Relaxed crystal structures

Ag16ScAl15Se8S24 (P1), relaxed in r2SCANh:
{"group": "P1", "cell": {"a": 11.975, "b": 12.927, "c": 11.695, "alpha": 116.91, "beta": 61.55, "gamma": 102.49}, "sites": [["Ag", "1a", 0.1336, 0.9992, 0.564], ["Ag", "1a", 0.3723, 0.7464, 0.8096], ["Ag", "1a", 0.6432, 0.2525, 0.6917], ["Ag", "1a", 0.8693, 0.9931, 0.9312], ["Ag", "1a", 0.1329, 0.495, 0.8192], ["Ag", "1a", 0.3687, 0.2468, 0.0613], ["Ag", "1a", 0.6363, 0.7475, 0.9398], ["Ag", "1a", 0.8701, 0.4955, 0.1855], ["Ag", "1a", 0.1389, 0.9991, 0.0657], ["Ag", "1a", 0.3715, 0.7464, 0.3088], ["Ag", "1a", 0.6427, 0.2425, 0.1821], ["Ag", "1a", 0.8701, 0.9967, 0.4348], ["Ag", "1a", 0.1381, 0.4964, 0.3125], ["Ag", "1a", 0.3679, 0.2452, 0.5614], ["Ag", "1a", 0.624, 0.7476, 0.445], ["Ag", "1a", 0.8662, 0.4973, 0.6918], ["Sc", "1a", 0.1319, 0.7361, 0.6761], ["Al", "1a", 0.381, 0.9955, 0.6854], ["Al", "1a", 0.6298, 0.9891, 0.8049], ["Al", "1a", 0.8762, 0.238, 0.812], ["Al", "1a", 0.1301, 0.2383, 0.9295], ["Al", "1a", 0.3767, 0.488, 0.9364], ["Al", "1a", 0.6295, 0.4879, 0.0554], ["Al", "1a", 0.8711, 0.7406, 0.071], ["Al", "1a", 0.1301, 0.7385, 0.1798], ["Al", "1a", 0.3766, 0.9884, 0.1868], ["Al", "1a", 0.6307, 0.9903, 0.3062], ["Al", "1a", 0.877, 0.2379, 0.311], ["Al", "1a", 0.1298, 0.2383, 0.4298], ["Al", "1a", 0.3803, 0.4807, 0.4345], ["Al", "1a", 0.6302, 0.4859, 0.5521], ["Al", "1a", 0.869, 0.7351, 0.5572], ["Se", "1a", -0.0033, 0.8526, 0.9393], ["Se", "1a", 0.5031, 0.0987, 0.0509], ["Se", "1a", 0.0037, 0.3481, 0.1752], ["Se", "1a", 0.4993, 0.5945, 0.301], ["Se", "1a", 0.0017, 0.8475, 0.4257], ["Se", "1a", 0.5101, 0.1058, 0.5519], ["Se", "1a", 0.0028, 0.3482, 0.6763], ["Se", "1a", 0.5052, 0.5965, 0.7991], ["S", "1a", -0.0088, 0.6308, 0.5639], ["S", "1a", 0.2629, 0.8744, 0.5769], ["S", "1a", 0.2526, 0.1147, 0.909], ["S", "1a", 0.5003, 0.8915, 0.6992], ["S", "1a", 0.7547, 0.1137, 0.7078], ["S", "1a", 0.753, 0.3639, 0.0333], ["S", "1a", 0.0024, 0.1377, 0.8214], ["S", "1a", 0.2543, 0.3633, 0.833], ["S", "1a", 0.2531, 0.6141, 0.1582], ["S", "1a", 0.5028, 0.3877, 0.9463], ["S", "1a", 0.7519, 0.6156, 0.9626], ["S", "1a", 0.746, 0.8642, 0.2922], ["S", "1a", 0.0015, 0.6386, 0.073], ["S", "1a", 0.2548, 0.8635, 0.0825], ["S", "1a", 0.2523, 0.1139, 0.4084], ["S", "1a", 0.5043, 0.8896, 0.1962], ["S", "1a", 0.7572, 0.112, 0.2052], ["S", "1a", 0.755, 0.3647, 0.532], ["S", "1a", 0.003, 0.138, 0.3213], ["S", "1a", 0.2535, 0.3631, 0.3331], ["S", "1a", 0.2615, 0.603, 0.6574], ["S", "1a", 0.5081, 0.3797, 0.4392], ["S", "1a", 0.7456, 0.6132, 0.4551], ["S", "1a", 0.7505, 0.8621, 0.7813]]}

NaAg15Al16Se8S24 (P1), relaxed in r2SCANh:
{"group": "P1", "cell": {"a": 11.878, "b": 12.969, "c": 11.74, "alpha": 116.99, "beta": 61.29, "gamma": 102.7}, "sites": [["Na", "1a", 0.141, 1.0024, 0.563], ["Ag", "1a", 0.3675, 0.7486, 0.8089], ["Ag", "1a", 0.6313, 0.2472, 0.6888], ["Ag", "1a", 0.867, 0.9991, 0.9366], ["Ag", "1a", 0.1326, 0.4964, 0.8143], ["Ag", "1a", 0.3669, 0.2483, 0.06], ["Ag", "1a", 0.6328, 0.7519, 0.9395], ["Ag", "1a", 0.8669, 0.4985, 0.1851], ["Ag", "1a", 0.1327, 1, 0.0644], ["Ag", "1a", 0.3663, 0.7483, 0.3104], ["Ag", "1a", 0.6348, 0.2505, 0.1881], ["Ag", "1a", 0.869, 0.9973, 0.4333], ["Ag", "1a", 0.1345, 0.5046, 0.315], ["Ag", "1a", 0.3658, 0.2508, 0.5605], ["Ag", "1a", 0.6353, 0.7491, 0.4381], ["Ag", "1a", 0.8642, 0.4986, 0.6867], ["Al", "1a", 0.1274, 0.7374, 0.6808], ["Al", "1a", 0.3736, 0.9884, 0.6881], ["Al", "1a", 0.6307, 0.9907, 0.8019], ["Al", "1a", 0.8725, 0.2427, 0.8128], ["Al", "1a", 0.1258, 0.2423, 0.9332], ["Al", "1a", 0.3738, 0.4904, 0.9355], ["Al", "1a", 0.6261, 0.4917, 0.0545], ["Al", "1a", 0.8718, 0.7405, 0.0619], ["Al", "1a", 0.1269, 0.7398, 0.1764], ["Al", "1a", 0.3744, 0.9917, 0.1824], ["Al", "1a", 0.6256, 0.9906, 0.3047], ["Al", "1a", 0.8717, 0.2409, 0.3124], ["Al", "1a", 0.1275, 0.2433, 0.4263], ["Al", "1a", 0.3732, 0.4907, 0.4362], ["Al", "1a", 0.627, 0.4902, 0.5541], ["Al", "1a", 0.8741, 0.739, 0.5599], ["Se", "1a", -0.0002, 0.8498, 0.9257], ["Se", "1a", 0.5035, 0.1009, 0.0469], ["Se", "1a", 0.0002, 0.3525, 0.179], ["Se", "1a", 0.5005, 0.6012, 0.3008], ["Se", "1a", 0.0008, 0.8472, 0.4219], ["Se", "1a", 0.4963, 0.0991, 0.5511], ["Se", "1a", 0.0001, 0.3505, 0.6738], ["Se", "1a", 0.5007, 0.6005, 0.7998], ["S", "1a", -0.0008, 0.6393, 0.5718], ["S", "1a", 0.2546, 0.8598, 0.5833], ["S", "1a", 0.2488, 0.1157, 0.9087], ["S", "1a", 0.5027, 0.8894, 0.6947], ["S", "1a", 0.7529, 0.1164, 0.7055], ["S", "1a", 0.7485, 0.3679, 0.0338], ["S", "1a", -0.0044, 0.1449, 0.8286], ["S", "1a", 0.2509, 0.3651, 0.8328], ["S", "1a", 0.2503, 0.6168, 0.1563], ["S", "1a", 0.4997, 0.3899, 0.9449], ["S", "1a", 0.7487, 0.6172, 0.9581], ["S", "1a", 0.7486, 0.8666, 0.2837], ["S", "1a", -0.0009, 0.639, 0.0685], ["S", "1a", 0.2507, 0.8661, 0.0806], ["S", "1a", 0.2538, 0.1213, 0.4013], ["S", "1a", 0.4976, 0.8909, 0.196], ["S", "1a", 0.7492, 0.1163, 0.2085], ["S", "1a", 0.7473, 0.3651, 0.5345], ["S", "1a", -0.001, 0.1404, 0.32], ["S", "1a", 0.2506, 0.369, 0.3307], ["S", "1a", 0.2491, 0.6129, 0.6598], ["S", "1a", 0.5005, 0.39, 0.444], ["S", "1a", 0.7508, 0.615, 0.4571], ["S", "1a", 0.752, 0.866, 0.7817]]}

LiAg15Al16Se8S24 (P1), relaxed in r2SCANh:
{"group": "P1", "cell": {"a": 11.888, "b": 12.893, "c": 11.68, "alpha": 116.95, "beta": 61.42, "gamma": 102.51}, "sites": [["Li", "1a", 0.1333, 0.9992, 0.5634], ["Ag", "1a", 0.3661, 0.7487, 0.8106], ["Ag", "1a", 0.6341, 0.2493, 0.6881], ["Ag", "1a", 0.8695, 1.0019, 0.9325], ["Ag", "1a", 0.1335, 0.5007, 0.8149], ["Ag", "1a", 0.3663, 0.25, 0.0607], ["Ag", "1a", 0.6339, 0.7494, 0.9394], ["Ag", "1a", 0.867, 0.4991, 0.185], ["Ag", "1a", 0.1331, 0.9992, 0.064], ["Ag", "1a", 0.3645, 0.7504, 0.3152], ["Ag", "1a", 0.6333, 0.2487, 0.1894], ["Ag", "1a", 0.8696, 0.9959, 0.4352], ["Ag", "1a", 0.1336, 0.4977, 0.3128], ["Ag", "1a", 0.3649, 0.2482, 0.5578], ["Ag", "1a", 0.6332, 0.7495, 0.4388], ["Ag", "1a", 0.8654, 0.4993, 0.6858], ["Al", "1a", 0.1266, 0.7417, 0.6784], ["Al", "1a", 0.372, 0.9904, 0.686], ["Al", "1a", 0.6258, 0.9905, 0.8048], ["Al", "1a", 0.8738, 0.2396, 0.8104], ["Al", "1a", 0.1275, 0.2393, 0.9265], ["Al", "1a", 0.3732, 0.4905, 0.9362], ["Al", "1a", 0.6276, 0.4899, 0.0539], ["Al", "1a", 0.8734, 0.741, 0.062], ["Al", "1a", 0.1274, 0.7416, 0.1812], ["Al", "1a", 0.3719, 0.9905, 0.1881], ["Al", "1a", 0.6271, 0.9904, 0.3041], ["Al", "1a", 0.8735, 0.2397, 0.3104], ["Al", "1a", 0.1265, 0.2393, 0.4303], ["Al", "1a", 0.3725, 0.4904, 0.4367], ["Al", "1a", 0.6276, 0.4911, 0.5537], ["Al", "1a", 0.8738, 0.7413, 0.5614], ["Se", "1a", -0.0006, 0.8512, 0.9254], ["Se", "1a", 0.4987, 0.1009, 0.0518], ["Se", "1a", 0.0003, 0.3493, 0.1732], ["Se", "1a", 0.4997, 0.6005, 0.3003], ["Se", "1a", 0.0067, 0.8536, 0.4294], ["Se", "1a", 0.4995, 0.1013, 0.5504], ["Se", "1a", -0.0005, 0.3517, 0.6762], ["Se", "1a", 0.5007, 0.601, 0.8004], ["S", "1a", -0.0003, 0.639, 0.5695], ["S", "1a", 0.2445, 0.8711, 0.5847], ["S", "1a", 0.2497, 0.1163, 0.909], ["S", "1a", 0.4988, 0.8896, 0.6948], ["S", "1a", 0.7501, 0.1157, 0.7072], ["S", "1a", 0.75, 0.3649, 0.0336], ["S", "1a", 0.0062, 0.1367, 0.8096], ["S", "1a", 0.2512, 0.3661, 0.8312], ["S", "1a", 0.25, 0.616, 0.1593], ["S", "1a", 0.5006, 0.3896, 0.9444], ["S", "1a", 0.7511, 0.616, 0.9578], ["S", "1a", 0.7499, 0.8666, 0.2848], ["S", "1a", 0.0002, 0.6411, 0.072], ["S", "1a", 0.2508, 0.8659, 0.082], ["S", "1a", 0.2438, 0.1115, 0.4127], ["S", "1a", 0.4995, 0.8892, 0.1956], ["S", "1a", 0.7515, 0.115, 0.2055], ["S", "1a", 0.7497, 0.3658, 0.5327], ["S", "1a", -0.0006, 0.1391, 0.3206], ["S", "1a", 0.2503, 0.3647, 0.3329], ["S", "1a", 0.249, 0.6172, 0.6586], ["S", "1a", 0.4998, 0.39, 0.4453], ["S", "1a", 0.7514, 0.6169, 0.4567], ["S", "1a", 0.7489, 0.8663, 0.7844]]}
